Relaxed surfaces of BCa7Mo8Sr4Ba12O48 (P1)

Miller indices refer to the conventional cell with roughly a = 11.9 Å, b = 11.8 Å, c = 11.8 Å, alpha = 60.3°, beta = 59.6°, gamma = 90.3°. A slab's termination, or an adsorbate's site, needn't be the most stable one. Unless it was free, the lattice is the bulk crystal's, which may come from another functional.

A (001) slab (2 B, 24 Ba, 14 Ca, 16 Mo, 96 O and 8 Sr atoms, net moment 1.8 μB), relaxed in r2SCAN with the first 81 atoms held:
160
Lattice="11.7465 0 0 0.0924 11.86 0 0 0 32.6536" pbc="T T F"
Sr 2.91 5.843 12.113
O 0.224 5.968 12.224
Sr 8.978 6.102 12.176
O 6.114 11.834 12.242
O 11.36 0.05 12.337
Ba 0.042 2.939 12.325
O 5.46 6.051 12.313
Ba 5.96 8.918 12.305
Ba 5.806 2.909 12.387
Sr 3.008 11.765 12.42
O 3.073 3.304 12.533
Ba 11.777 9.023 12.466
Sr 8.805 0.017 12.573
O 9.096 2.599 12.606
O 2.905 8.827 12.649
O 8.851 8.988 12.571
B 11.656 0.08 13.748
O 1.132 11.237 14.103
O 4.096 1.474 14.248
O 7.765 4.539 14.19
O 9.863 7.166 14.336
Mo 3.031 3.133 14.43
Mo 8.812 3.113 14.389
O 10.49 3.98 14.434
O 7.195 7.738 14.402
O 4.184 10.264 14.405
Ca 5.854 0.022 14.492
O 10.723 0.802 14.466
O 7.571 1.652 14.49
O 1.51 2.128 14.461
O 2.111 4.813 14.457
Ca 0.09 5.942 14.47
Ca 5.912 5.91 14.481
Mo 3.04 8.74 14.537
Mo 8.827 8.794 14.47
O 1.346 7.943 14.576
O 7.667 10.374 14.573
O 4.744 4.021 14.666
O 10.319 9.841 14.68
O 4.166 7.396 14.79
Ba 2.711 0.107 16.251
O 8.953 2.934 16.291
O 3.019 2.994 16.412
O 8.747 8.613 16.429
O 2.753 9.238 16.362
Ba 9.195 11.814 16.431
Ba 0.023 2.781 16.532
Ba 6.01 9.015 16.539
Ba 5.868 2.841 16.703
Ba 8.984 5.941 16.667
Ba 11.777 8.956 16.688
Ba 2.896 5.821 16.758
O 6.188 5.843 16.8
O 11.743 5.905 16.765
O 5.763 11.853 16.775
O 0.267 11.706 16.994
O 4.776 7.419 18.432
O 7.386 1.16 18.569
O 10.534 1.455 18.61
O 1.238 4.394 18.593
Mo 5.928 5.908 18.624
O 7.177 10.335 18.604
Ca 2.962 2.944 18.687
Ca 8.833 2.913 18.68
O 4.448 4.721 18.7
Mo 0.055 5.882 18.728
O 1.524 7.154 18.69
O 10.546 7.336 18.749
Ca 8.858 8.83 18.69
Ca 3.015 8.902 18.702
O 10.386 10.53 18.657
Mo 5.971 11.833 18.687
O 4.665 1.468 18.838
O 10.275 4.682 18.827
Mo 0.107 11.815 18.828
O 7.12 4.414 18.855
O 4.497 10.607 18.88
O 1.465 1.23 18.958
O 7.393 7.049 19.071
O 1.379 10.432 19.196
Sr 8.836 11.723 20.504
O 9.283 9.39 8.032
O 2.935 2.702 8.062
O 3.217 8.926 8.055
Ba 0.384 3.086 8.273
Ba 11.695 8.838 8.288
Ba 8.821 11.699 8.28
O 0.206 11.787 8.348
O 5.695 0.052 8.397
Ba 5.465 2.969 8.401
O 0.189 5.918 8.421
Ba 3.015 6.151 8.438
Ba 5.732 8.837 8.356
Ba 3.03 11.754 8.429
O 5.828 5.943 8.539
O 10.588 1.655 9.942
Mo 11.645 0.032 10.18
O 7.329 1.3 10.222
Ca 8.855 8.884 10.173
O 7.12 10.359 10.158
Mo 5.878 0.011 10.314
Ca 2.903 2.911 10.348
O 1.282 4.431 10.291
O 4.425 4.622 10.273
Mo 11.753 5.954 10.281
O 1.568 7.154 10.304
O 4.61 7.433 10.303
Ca 2.931 8.935 10.325
O 4.612 1.471 10.436
Ca 8.839 3.01 10.391
Mo 5.92 5.942 10.393
O 10.611 7.461 10.4
O 1.189 10.382 10.39
O 10.22 10.823 10.397
O 10.332 4.724 10.485
O 4.426 10.67 10.472
O 1.429 1.159 10.579
O 7.297 7.229 10.584
O 7.151 4.526 10.682
Sr 3.056 0.143 20.561
O 0.17 5.949 20.647
O 6.106 11.772 20.615
O 11.297 0.011 20.736
Sr 2.927 5.698 20.705
Ba 6.003 2.868 20.816
Ba 11.667 2.919 20.774
Sr 9.048 5.788 20.764
O 5.476 6.003 20.812
Ba 11.572 8.845 20.751
Ba 6.094 8.894 20.751
O 3.403 3.309 20.941
O 8.981 9.064 20.928
O 8.997 2.934 20.951
O 3.291 8.372 20.976
B 6.456 5.976 21.814
O 7.04 4.798 22.196
O 6.985 7.128 22.333
O 4.231 1.396 22.431
O 1.817 10.317 22.408
O 1.552 1.505 22.527
O 1.685 4.269 22.497
O 7.642 1.501 22.554
O 9.98 7.362 22.629
Mo 2.846 8.882 22.632
Mo 2.866 2.752 22.706
O 7.588 10.203 22.698
O 9.997 4.452 22.771
Ca 6.026 0.058 22.927
Mo 8.986 2.754 22.914
Ca 0.064 5.812 22.921
Mo 9.004 9.033 22.956
Ca 11.831 11.829 22.951
O 10.37 1.702 23.224
O 10.419 10.093 23.162
O 1.898 7.52 23.263
O 4.329 9.375 23.4
O 3.449 3.222 24.243
Ba 8.19 5.884 24.301
O 8.29 3.303 24.434
O 8.497 8.457 24.538

A (001) slab (2 B, 24 Ba, 14 Ca, 16 Mo, 96 O and 8 Sr atoms, net moment 1.8 μB), relaxed in r2SCAN with the first 78 atoms held:
160
Lattice="11.7465 0 0 0.0924 11.86 0 0 0 31.1217" pbc="T T F"
Sr 2.91 5.843 12.154
Sr 8.978 6.102 12.216
O 0.224 5.968 12.265
Ba 5.96 8.918 12.345
O 6.114 11.834 12.282
O 11.36 0.05 12.377
Ba 0.042 2.939 12.366
Ba 5.806 2.909 12.427
O 5.46 6.051 12.354
Ba 11.777 9.023 12.506
Sr 3.008 11.765 12.461
Sr 8.805 0.017 12.613
O 9.096 2.599 12.647
O 3.073 3.304 12.573
O 8.851 8.988 12.611
O 2.905 8.827 12.689
B 11.656 0.08 13.788
O 1.132 11.237 14.144
O 7.765 4.539 14.231
O 4.096 1.474 14.288
Mo 8.812 3.113 14.429
O 9.863 7.166 14.376
O 7.195 7.738 14.443
O 4.184 10.264 14.446
Ca 5.854 0.022 14.532
O 10.723 0.802 14.506
O 7.571 1.652 14.53
O 1.51 2.128 14.502
Mo 3.031 3.133 14.47
O 10.49 3.98 14.474
O 2.111 4.813 14.498
Ca 0.09 5.942 14.51
Ca 5.912 5.91 14.521
Mo 8.827 8.794 14.51
O 1.346 7.943 14.617
Mo 3.04 8.74 14.577
O 7.667 10.374 14.613
O 4.744 4.021 14.707
O 10.319 9.841 14.72
O 4.166 7.396 14.83
Ba 2.711 0.107 16.291
O 8.953 2.934 16.332
O 2.753 9.238 16.403
O 3.019 2.994 16.452
O 8.747 8.613 16.47
Ba 9.195 11.814 16.471
Ba 0.023 2.781 16.573
Ba 6.01 9.015 16.579
Ba 5.868 2.841 16.743
Ba 8.984 5.941 16.708
Ba 11.777 8.956 16.729
Ba 2.896 5.821 16.799
O 6.188 5.843 16.84
O 11.743 5.905 16.806
O 5.763 11.853 16.815
O 0.267 11.706 17.034
O 4.776 7.419 18.473
O 7.386 1.16 18.61
O 1.238 4.394 18.633
O 7.177 10.335 18.644
O 10.534 1.455 18.65
Ca 2.962 2.944 18.727
Ca 8.833 2.913 18.72
O 4.448 4.721 18.74
Mo 5.928 5.908 18.665
O 1.524 7.154 18.73
Ca 8.858 8.83 18.73
Ca 3.015 8.902 18.742
O 10.386 10.53 18.698
Mo 5.971 11.833 18.728
Mo 0.055 5.882 18.769
O 10.546 7.336 18.789
O 4.665 1.468 18.878
O 7.12 4.414 18.895
O 10.275 4.682 18.867
O 4.497 10.607 18.921
Mo 0.107 11.815 18.869
O 1.465 1.23 18.999
O 2.583 2.575 8.062
O 8.477 3.381 8.13
O 3.197 8.783 8.064
O 9.171 9.187 8.067
Ba 0.153 3.094 8.254
O 5.802 0.008 8.426
Ba 2.978 0.09 8.401
Ba 8.792 5.864 8.441
O 11.699 5.961 8.422
Ba 3.042 6.188 8.379
Ba 5.744 8.912 8.387
Ba 11.693 8.867 8.403
Ba 8.77 11.692 8.361
O 0.215 11.813 8.418
Ba 6.011 3.042 8.473
O 6.012 5.982 8.528
O 10.671 1.628 10.113
Mo 11.7 0.04 10.242
O 4.385 4.709 10.217
O 7.094 10.327 10.234
O 7.384 1.212 10.328
Ca 2.928 2.946 10.262
Ca 8.852 2.971 10.324
O 1.233 4.427 10.271
Mo 0.046 5.956 10.339
O 1.572 7.156 10.278
O 4.658 7.488 10.321
Ca 8.859 8.943 10.295
Ca 2.944 8.956 10.328
Mo 5.87 0.016 10.364
O 4.669 1.513 10.395
Mo 5.874 5.959 10.448
O 10.567 7.469 10.443
O 10.247 10.815 10.392
O 10.242 4.781 10.487
O 1.171 10.354 10.454
O 4.403 10.707 10.485
O 7.399 7.181 10.559
O 1.494 1.101 10.676
O 7.124 4.501 10.689
O 7.349 7.073 19.079
O 1.367 10.425 19.179
Sr 8.857 11.551 20.57
Ba 0.052 2.952 20.689
O 0.166 5.91 20.695
Sr 3.073 11.85 20.701
O 6.167 11.851 20.682
O 11.342 0.011 20.785
O 5.514 5.738 20.841
Ba 6.123 9.05 20.815
Ba 5.842 2.933 20.859
Sr 2.958 5.83 20.92
O 3.092 8.589 20.863
Ba 11.7 8.834 20.863
O 8.908 8.914 20.945
O 8.883 2.334 21.019
O 3.318 3.397 21.016
Sr 8.872 6.257 20.95
B 5.709 6.587 21.962
O 6.959 6.981 22.264
O 4.204 1.432 22.418
O 1.519 1.463 22.5
O 4.539 7.145 22.471
O 1.54 4.194 22.625
Mo 3.079 8.775 22.631
O 1.869 10.15 22.592
O 10.126 7.463 22.677
O 7.712 10.375 22.659
Mo 2.793 2.747 22.76
Mo 9.033 2.701 22.773
O 9.78 4.328 22.783
Ca 0.068 5.924 23.038
Mo 9.044 9.04 23.035
O 4.49 9.87 23.045
Ca 0.169 11.744 23.039
Ca 5.894 11.732 23.017
O 1.928 7.482 23.183
O 10.453 10.127 23.156
O 7.391 2.502 23.348
O 10.142 1.511 23.423
O 3.366 3.139 24.314
O 8.5 8.592 24.577
